Relaxed structures from a DFT study of the C54 TiSi2(001) / 15.4 O atoms per nm² / bcc Mo(110) junction

They can include metastable forms and reference structures, such as a clean host or a free molecule. Learned potentials proposed many of the starting structures, and made any amorphous part.

One of the parted halves (O8Si52Ti26), relaxed in r2SCAN with the first 24 atoms held:
86
Lattice="8.2254 0 0 0.3277 9.4739 0 0 0 39" pbc="T T F"
Si 0.713 1.214 6.5
Si 3.481 1.155 6.5
Ti 6.21 1.184 6.507
Si 7.676 3.523 6.5
Ti 2.179 3.553 6.507
Si 4.908 3.582 6.5
Si 3.645 5.892 6.5
Ti 6.374 5.921 6.507
Si 0.877 5.951 6.5
Ti 2.343 8.29 6.507
Si 5.072 8.319 6.5
Si 7.84 8.26 6.5
Ti 0 0 8.623
Si 2.729 0.03 8.63
Si 1.466 2.339 8.63
Ti 4.195 2.368 8.623
Si 6.923 2.398 8.63
Ti 0.164 4.737 8.623
Si 5.661 4.707 8.63
Si 2.893 4.767 8.63
Si 1.63 7.076 8.63
Ti 4.359 7.105 8.623
Si 7.087 7.135 8.63
Si 5.824 9.444 8.63
Si 1.713 9.435 10.747
Ti 4.121 0.012 10.773
Si 6.845 0.06 10.758
Si 5.587 2.336 10.789
Ti 0.084 2.375 10.792
Si 2.809 2.425 10.769
Si 1.557 4.715 10.802
Ti 4.276 4.729 10.787
Si 7.01 4.768 10.784
Si 5.733 7.047 10.756
Si 2.959 7.129 10.785
Ti 8.464 7.107 10.766
Ti 6.447 8.291 12.822
Si 7.572 1.142 12.936
Ti 2.099 1.172 12.855
Si 3.556 3.505 12.935
Si 0.828 3.59 12.928
Ti 6.288 3.555 12.926
Si 4.982 5.941 12.927
Si 7.762 5.901 12.896
Si 0.96 8.324 12.86
Si 3.755 8.258 12.861
Si 4.821 1.222 12.956
Ti 2.28 5.925 12.985
Si 7.859 8.303 14.924
Si 3.424 1.096 15.016
Si 0.759 1.2 15.006
Ti 6.397 5.861 15.049
Si 5.138 8.232 15.006
Ti 2.358 8.313 14.958
Si 7.726 3.407 15.052
Ti 2.179 3.601 15.148
Si 4.834 3.584 15.087
Si 0.859 6.001 15.116
Ti 6.183 1.079 15.191
Si 3.718 5.958 15.182
Si 6.276 2.929 16.92
O 6.566 5.938 17.085
Si 1.337 7.445 17.098
Ti 3.998 8.935 17.15
Ti 8.101 4.727 17.183
Ti 6.912 7.863 17.182
Ti 3.755 2.305 17.266
Ti 4.853 5.049 17.371
Ti 0.845 0.677 17.524
Si 2.321 4.932 17.78
Si 5.842 0.78 17.877
O 2.635 0.942 17.958
O 0.31 2.378 18.237
O 3.539 3.843 18.378
Si 5.399 7.626 19.092
O 3.783 8.162 19.092
O 7.602 4.591 19.254
Si 0.771 8.207 19.289
O 4.804 6.054 19.409
Si 3.13 6.589 19.352
Si 7.848 2.891 19.643
Si 0.917 4.936 19.925
Si 6.964 9.061 19.968
Si 5.809 1.797 20.145
O 0.9 3.403 20.601
Si 1.587 6.835 21.077

One of the parted halves (Mo58O4), relaxed in r2SCAN with the first 22 atoms held:
62
Lattice="8.2254 0 0 0.3277 9.4739 0 0 0 39" pbc="T T F"
Mo 4.748 0.096 29.695
Mo 7.769 0.957 29.695
Mo 2.564 1.818 29.695
Mo 5.585 2.68 29.695
Mo 0.381 3.541 29.695
Mo 3.402 4.402 29.695
Mo 6.422 5.263 29.695
Mo 1.218 6.125 29.695
Mo 4.239 6.986 29.695
Mo 7.26 7.847 29.695
Mo 2.055 8.709 29.695
Mo 6.259 0.527 31.912
Mo 1.054 1.388 31.912
Mo 4.075 2.249 31.912
Mo 7.096 3.11 31.912
Mo 1.891 3.972 31.912
Mo 4.912 4.833 31.912
Mo 7.933 5.694 31.912
Mo 2.728 6.555 31.912
Mo 5.749 7.417 31.912
Mo 0.545 8.278 31.912
Mo 3.565 9.139 31.912
O 1.448 0.822 19.88
Mo 8.07 1.227 21.082
Mo 2.483 2.011 21.116
Mo 1.865 8.694 21.086
O 6.29 1.917 21.583
O 3.603 3.62 21.707
O 1.143 6.87 21.665
Mo 1.917 3.951 22.994
Mo 2.68 6.571 23.031
Mo 3.544 9.141 22.998
Mo 6.242 0.465 23.096
Mo 1.104 1.39 23.123
Mo 4.127 2.174 23.137
Mo 7.098 3.167 23.073
Mo 4.773 4.896 23.061
Mo 7.982 5.627 23.051
Mo 0.423 8.331 23.056
Mo 5.682 7.415 23.155
Mo 3.422 4.431 25.231
Mo 6.424 5.255 25.215
Mo 1.204 6.114 25.222
Mo 2.054 8.695 25.243
Mo 4.749 0.092 25.304
Mo 7.745 0.96 25.283
Mo 2.603 1.827 25.275
Mo 5.622 2.694 25.252
Mo 0.404 3.533 25.251
Mo 4.24 7.002 25.251
Mo 7.23 7.819 25.276
Mo 6.25 0.524 27.474
Mo 1.048 1.377 27.499
Mo 4.065 2.262 27.475
Mo 7.081 3.119 27.472
Mo 1.877 3.976 27.473
Mo 4.912 4.84 27.468
Mo 7.932 5.682 27.476
Mo 2.729 6.555 27.476
Mo 5.758 7.402 27.473
Mo 0.542 8.261 27.473
Mo 3.57 9.136 27.487

One of the parted halves (O7Si52Ti26), relaxed in r2SCAN with the first 24 atoms held:
85
Lattice="8.2254 0 0 0.3277 9.4739 0 0 0 39" pbc="T T F"
Si 0.713 1.214 6.5
Si 3.481 1.155 6.5
Ti 6.21 1.184 6.507
Si 7.676 3.523 6.5
Ti 2.179 3.553 6.507
Si 4.908 3.582 6.5
Si 3.645 5.892 6.5
Ti 6.374 5.921 6.507
Si 0.877 5.951 6.5
Ti 2.343 8.29 6.507
Si 5.072 8.319 6.5
Si 7.84 8.26 6.5
Ti 0 0 8.623
Si 2.729 0.03 8.63
Si 1.466 2.339 8.63
Ti 4.195 2.368 8.623
Si 6.923 2.398 8.63
Ti 0.164 4.737 8.623
Si 5.661 4.707 8.63
Si 2.893 4.767 8.63
Si 1.63 7.076 8.63
Ti 4.359 7.105 8.623
Si 7.087 7.135 8.63
Si 5.824 9.444 8.63
Ti 4.111 0.01 10.776
Si 6.833 0.031 10.783
Si 5.583 2.321 10.777
Ti 0.085 2.364 10.793
Si 2.811 2.411 10.786
Si 1.549 4.698 10.762
Ti 4.271 4.728 10.787
Si 7.007 4.774 10.763
Ti 0.251 7.109 10.771
Si 5.749 7.078 10.776
Si 2.981 7.156 10.766
Si 1.7 9.424 10.781
Si 7.595 1.131 12.936
Ti 2.092 1.172 12.885
Si 4.823 1.215 12.914
Si 0.879 3.595 12.908
Ti 6.294 3.553 12.892
Ti 2.298 5.922 12.872
Si 4.987 5.948 12.892
Si 7.785 5.874 12.858
Si 0.934 8.323 12.929
Si 3.748 8.253 12.89
Ti 6.454 8.279 12.935
Si 3.536 3.528 12.977
Si 7.706 3.359 14.944
Si 0.956 6.108 14.915
Si 0.768 1.201 15.042
Si 3.461 1.183 14.989
Si 4.928 3.598 15.014
Ti 6.423 5.856 14.962
Si 3.73 5.976 15.031
Ti 6.178 1.183 15.111
Ti 2.362 8.277 15.058
Si 5.039 8.18 15.156
Si 7.718 8.159 15.233
Ti 2.224 3.669 15.352
Si 8.081 4.912 16.633
Si 2.482 0.323 17.011
Ti 4.147 2.31 17.122
Si 6.772 2.667 17.09
Ti 8.111 0.169 17.174
Ti 4.557 4.939 17.218
Si 1.342 7.27 17.187
Si 5.809 9.297 17.238
O 2.858 3.845 17.395
Ti 6.867 6.951 17.67
O 5.634 3.444 18.031
O 7.932 2.037 18.149
O 5.164 6.335 18.303
Ti 3.785 7.678 18.313
Ti 1.523 4.949 18.413
Si 4.14 0.614 19.056
Si 1.943 9.35 19.147
Si 7.937 8.476 19.422
Si 0.235 2.316 19.724
O 0.914 3.752 19.739
Si 1.927 7.062 19.927
O 1.357 1.201 20.125
Si 7.939 6.267 20.151
Si 6.2 0.639 20.415
O 7.089 2.041 20.573

One of the parted halves (Mo58O5), relaxed in r2SCAN with the first 22 atoms held:
63
Lattice="8.2254 0 0 0.3277 9.4739 0 0 0 39" pbc="T T F"
Mo 4.748 0.096 29.695
Mo 7.769 0.957 29.695
Mo 2.564 1.818 29.695
Mo 5.585 2.68 29.695
Mo 0.381 3.541 29.695
Mo 3.402 4.402 29.695
Mo 6.422 5.263 29.695
Mo 1.218 6.125 29.695
Mo 4.239 6.986 29.695
Mo 7.26 7.847 29.695
Mo 2.055 8.709 29.695
Mo 6.259 0.527 31.912
Mo 1.054 1.388 31.912
Mo 4.075 2.249 31.912
Mo 7.096 3.11 31.912
Mo 1.891 3.972 31.912
Mo 4.912 4.833 31.912
Mo 7.933 5.694 31.912
Mo 2.728 6.555 31.912
Mo 5.749 7.417 31.912
Mo 0.545 8.278 31.912
Mo 3.565 9.139 31.912
O 1.381 0.883 19.798
Mo 2.431 8.892 20.987
Mo 8.061 0.421 21.055
Mo 2.401 2.039 21.087
O 3.538 3.608 21.707
O 3.912 7.638 21.707
O 6.91 8.66 21.744
O 6.653 4.552 21.856
Mo 0.438 8.11 22.936
Mo 1.054 1.381 23.008
Mo 4.97 4.87 22.981
Mo 7.967 5.586 23.018
Mo 2.683 6.652 23.023
Mo 5.715 7.426 23.005
Mo 4.134 2.196 23.137
Mo 7.131 3.019 23.11
Mo 1.975 4.12 23.059
Mo 3.599 9.27 23.111
Mo 6.189 0.631 23.176
Mo 0.393 3.536 25.221
Mo 3.398 4.438 25.24
Mo 6.421 5.281 25.208
Mo 4.226 6.994 25.224
Mo 2.028 8.706 25.22
Mo 4.768 0.074 25.317
Mo 7.773 0.912 25.277
Mo 2.58 1.846 25.291
Mo 5.599 2.741 25.273
Mo 1.207 6.132 25.278
Mo 7.239 7.819 25.25
Mo 6.255 0.526 27.463
Mo 1.049 1.383 27.488
Mo 4.066 2.259 27.483
Mo 7.094 3.116 27.463
Mo 1.892 3.979 27.483
Mo 4.91 4.845 27.48
Mo 7.942 5.69 27.466
Mo 2.72 6.559 27.464
Mo 5.756 7.398 27.477
Mo 0.541 8.271 27.494
Mo 3.565 9.136 27.484

One of the parted halves (O8Si52Ti26), relaxed in r2SCAN with the first 24 atoms held:
86
Lattice="8.2254 0 0 0.3277 9.4739 0 0 0 39" pbc="T T F"
Si 0.713 1.214 6.5
Si 3.481 1.155 6.5
Ti 6.21 1.184 6.507
Si 7.676 3.523 6.5
Ti 2.179 3.553 6.507
Si 4.908 3.582 6.5
Si 3.645 5.892 6.5
Ti 6.374 5.921 6.507
Si 0.877 5.951 6.5
Ti 2.343 8.29 6.507
Si 5.072 8.319 6.5
Si 7.84 8.26 6.5
Ti 0 0 8.623
Si 2.729 0.03 8.63
Si 1.466 2.339 8.63
Ti 4.195 2.368 8.623
Si 6.923 2.398 8.63
Ti 0.164 4.737 8.623
Si 5.661 4.707 8.63
Si 2.893 4.767 8.63
Si 1.63 7.076 8.63
Ti 4.359 7.105 8.623
Si 7.087 7.135 8.63
Si 5.824 9.444 8.63
Si 1.536 4.671 10.744
Si 2.982 7.165 10.749
Ti 4.125 0.017 10.79
Si 6.839 0.048 10.799
Si 5.591 2.328 10.793
Si 2.805 2.398 10.784
Ti 8.297 2.354 10.797
Ti 4.275 4.73 10.754
Si 7.003 4.766 10.775
Ti 0.248 7.108 10.775
Si 5.75 7.09 10.764
Si 1.715 9.442 10.798
Ti 2.216 5.922 12.791
Si 5.023 5.934 12.832
Ti 2.11 1.19 12.942
Si 3.596 3.536 12.902
Si 0.806 3.584 12.899
Ti 6.306 3.563 12.931
Si 7.745 5.886 12.891
Si 0.919 8.338 12.923
Si 3.74 8.265 12.895
Ti 6.46 8.283 12.937
Si 7.553 1.147 12.977
Si 4.867 1.231 12.976
Si 3.579 5.889 14.759
Ti 2.181 3.525 15.019
Si 0.863 5.814 15.016
Ti 6.356 5.889 15.039
Ti 2.367 8.317 14.996
Si 3.564 1.136 15.1
Si 0.667 1.207 15.062
Si 4.915 3.621 15.054
Si 5.031 8.189 15.095
Si 7.755 3.663 15.18
Si 7.864 8.142 15.175
Ti 6.194 1.11 15.287
Si 2.066 1.754 16.903
Si 1.677 7.004 16.968
Ti 4.081 6.019 17.103
Si 7.092 2.529 17.21
Ti 4.199 2.892 17.342
Ti 6.445 7.577 17.316
Ti 3.927 9.132 17.292
Ti 0.665 9.358 17.321
Si 7.193 5.107 17.529
Si 5.857 0.585 17.9
O 6.266 3.688 18.086
O 3.51 4.544 18.141
O 4.649 7.482 18.099
O 0.125 2.006 18.255
Ti 1.61 4.789 18.389
Si 1.218 7.294 19.254
Si 4.177 1.373 19.379
Si 7.447 8.501 19.445
Si 2.543 9.433 19.533
Si 7.306 6.177 19.769
Si 0.434 2.332 19.887
O 1.14 3.759 19.9
O 2.356 7.97 20.295
Si 6.194 0.919 20.403
O 1.384 1.115 20.37
O 7.242 2.176 20.664

One of the parted halves (Mo58O4), relaxed in r2SCAN with the first 22 atoms held:
62
Lattice="8.2254 0 0 0.3277 9.4739 0 0 0 39" pbc="T T F"
Mo 4.748 0.096 29.695
Mo 7.769 0.957 29.695
Mo 2.564 1.818 29.695
Mo 5.585 2.68 29.695
Mo 0.381 3.541 29.695
Mo 3.402 4.402 29.695
Mo 6.422 5.263 29.695
Mo 1.218 6.125 29.695
Mo 4.239 6.986 29.695
Mo 7.26 7.847 29.695
Mo 2.055 8.709 29.695
Mo 6.259 0.527 31.912
Mo 1.054 1.388 31.912
Mo 4.075 2.249 31.912
Mo 7.096 3.11 31.912
Mo 1.891 3.972 31.912
Mo 4.912 4.833 31.912
Mo 7.933 5.694 31.912
Mo 2.728 6.555 31.912
Mo 5.749 7.417 31.912
Mo 0.545 8.278 31.912
Mo 3.565 9.139 31.912
O 1.403 0.953 19.76
Mo 8.074 0.436 20.988
Mo 2.407 1.997 21.097
Mo 2.2 8.765 21.063
O 3.522 3.581 21.703
O 6.949 8.676 21.748
O 6.634 4.608 21.876
Mo 1.03 1.397 23.018
Mo 1.956 4.088 23.039
Mo 4.929 4.937 22.983
Mo 7.991 5.602 23.025
Mo 5.73 7.509 23.044
Mo 0.523 8.12 23.011
Mo 4.121 2.186 23.141
Mo 7.107 3.045 23.107
Mo 2.74 6.626 23.078
Mo 3.561 9.187 23.078
Mo 6.195 0.645 23.157
Mo 0.388 3.54 25.225
Mo 3.408 4.427 25.24
Mo 6.414 5.29 25.205
Mo 4.231 6.992 25.246
Mo 7.237 7.823 25.245
Mo 2.033 8.713 25.243
Mo 4.76 0.08 25.305
Mo 7.759 0.923 25.282
Mo 2.572 1.844 25.281
Mo 5.6 2.736 25.27
Mo 1.219 6.124 25.264
Mo 6.258 0.525 27.466
Mo 1.051 1.386 27.492
Mo 4.068 2.259 27.482
Mo 7.093 3.119 27.465
Mo 1.891 3.977 27.482
Mo 4.911 4.842 27.482
Mo 7.942 5.69 27.467
Mo 2.729 6.558 27.464
Mo 5.759 7.401 27.477
Mo 0.549 8.266 27.49
Mo 3.566 9.141 27.488

One of the parted halves (O9Si52Ti26), relaxed in r2SCAN with the first 24 atoms held:
87
Lattice="8.2254 0 0 0.3277 9.4739 0 0 0 39" pbc="T T F"
Si 0.713 1.214 6.5
Si 3.481 1.155 6.5
Ti 6.21 1.184 6.507
Si 7.676 3.523 6.5
Ti 2.179 3.553 6.507
Si 4.908 3.582 6.5
Si 3.645 5.892 6.5
Ti 6.374 5.921 6.507
Si 0.877 5.951 6.5
Ti 2.343 8.29 6.507
Si 5.072 8.319 6.5
Si 7.84 8.26 6.5
Ti 0 0 8.623
Si 2.729 0.03 8.63
Si 1.466 2.339 8.63
Ti 4.195 2.368 8.623
Si 6.923 2.398 8.63
Ti 0.164 4.737 8.623
Si 5.661 4.707 8.63
Si 2.893 4.767 8.63
Si 1.63 7.076 8.63
Ti 4.359 7.105 8.623
Si 7.087 7.135 8.63
Si 5.824 9.444 8.63
Ti 4.112 0.005 10.782
Si 6.829 0.011 10.761
Si 5.588 2.346 10.755
Ti 0.085 2.369 10.783
Si 2.81 2.405 10.781
Si 1.55 4.705 10.777
Ti 4.273 4.73 10.76
Si 7.01 4.772 10.769
Ti 0.25 7.107 10.777
Si 2.979 7.148 10.787
Si 5.744 7.076 10.773
Si 1.705 9.429 10.794
Si 7.529 1.13 12.844
Ti 2.121 1.163 12.909
Si 4.86 1.267 12.867
Si 3.568 3.521 12.906
Si 0.845 3.567 12.909
Ti 6.29 3.559 12.887
Ti 2.259 5.93 12.908
Si 4.988 5.946 12.853
Si 7.76 5.883 12.874
Si 0.929 8.327 12.936
Si 3.748 8.259 12.934
Ti 6.458 8.292 12.923
Si 0.536 1.173 14.914
Si 3.678 1.033 14.983
Si 7.706 3.52 15.003
Si 4.93 3.675 15.039
Ti 6.387 5.876 14.983
Si 3.74 6.037 14.956
Ti 6.207 1.145 15.1
Ti 2.221 3.576 15.144
Si 0.834 5.969 15.054
Si 5.101 8.163 15.149
Ti 2.317 8.364 15.063
Si 7.708 8.146 15.226
Si 2.074 1.315 16.619
Si 6.751 2.56 17.055
O 2.477 4.155 17.14
Ti 0.419 4.565 17.097
Ti 4.093 2.634 17.216
Si 5.862 4.675 17.205
Ti 0.459 9.44 17.22
Si 1.363 7.037 17.289
Ti 3.81 8.869 17.395
Ti 6.337 7.198 17.582
Si 5.763 0.421 17.792
O 8.127 2.323 18.065
Ti 3.497 5.547 18.092
O 4.491 7.211 18.118
O 3.706 2.763 19.118
Si 7.984 5.956 19.244
Si 7.486 8.677 19.32
Si 3.885 1.166 19.375
Si 1.56 0.19 19.451
O 0.235 4.301 19.613
Si 8.248 2.687 19.685
Si 1.82 6.91 19.719
O 2.958 5.762 19.862
Si 6.005 0.933 20.246
O 1.166 1.652 20.216
O 6.873 2.332 20.477
O 2.119 8.344 20.479

One of the parted halves (Mo58O3), relaxed in r2SCAN with the first 22 atoms held:
61
Lattice="8.2254 0 0 0.3277 9.4739 0 0 0 39" pbc="T T F"
Mo 4.748 0.096 29.695
Mo 7.769 0.957 29.695
Mo 2.564 1.818 29.695
Mo 5.585 2.68 29.695
Mo 0.381 3.541 29.695
Mo 3.402 4.402 29.695
Mo 6.422 5.263 29.695
Mo 1.218 6.125 29.695
Mo 4.239 6.986 29.695
Mo 7.26 7.847 29.695
Mo 2.055 8.709 29.695
Mo 6.259 0.527 31.912
Mo 1.054 1.388 31.912
Mo 4.075 2.249 31.912
Mo 7.096 3.11 31.912
Mo 1.891 3.972 31.912
Mo 4.912 4.833 31.912
Mo 7.933 5.694 31.912
Mo 2.728 6.555 31.912
Mo 5.749 7.417 31.912
Mo 0.545 8.278 31.912
Mo 3.565 9.139 31.912
Mo 8.104 1.008 21.025
Mo 1.858 8.842 21.03
Mo 2.345 1.987 21.198
O 3.503 3.667 21.675
O 6.594 4.622 21.85
O 5.307 8.878 21.878
Mo 3.562 9.185 22.899
Mo 1.915 4.114 23.044
Mo 4.888 4.894 22.956
Mo 7.898 5.67 23.019
Mo 0.508 8.275 23.038
Mo 6.228 0.549 23.058
Mo 1.03 1.436 23.149
Mo 7.052 3.034 23.084
Mo 2.682 6.625 23.117
Mo 4.057 2.274 23.152
Mo 5.71 7.407 23.157
Mo 5.603 2.714 25.237
Mo 0.376 3.566 25.24
Mo 3.395 4.43 25.242
Mo 6.435 5.264 25.243
Mo 4.227 6.991 25.222
Mo 4.744 0.1 25.271
Mo 7.753 0.947 25.303
Mo 2.583 1.83 25.28
Mo 1.212 6.152 25.253
Mo 7.245 7.842 25.254
Mo 2.041 8.731 25.266
Mo 6.253 0.531 27.47
Mo 1.042 1.39 27.496
Mo 4.065 2.256 27.476
Mo 7.086 3.118 27.477
Mo 1.887 3.976 27.473
Mo 4.908 4.84 27.473
Mo 7.937 5.694 27.479
Mo 2.724 6.555 27.475
Mo 5.759 7.408 27.462
Mo 0.553 8.267 27.489
Mo 3.57 9.133 27.476
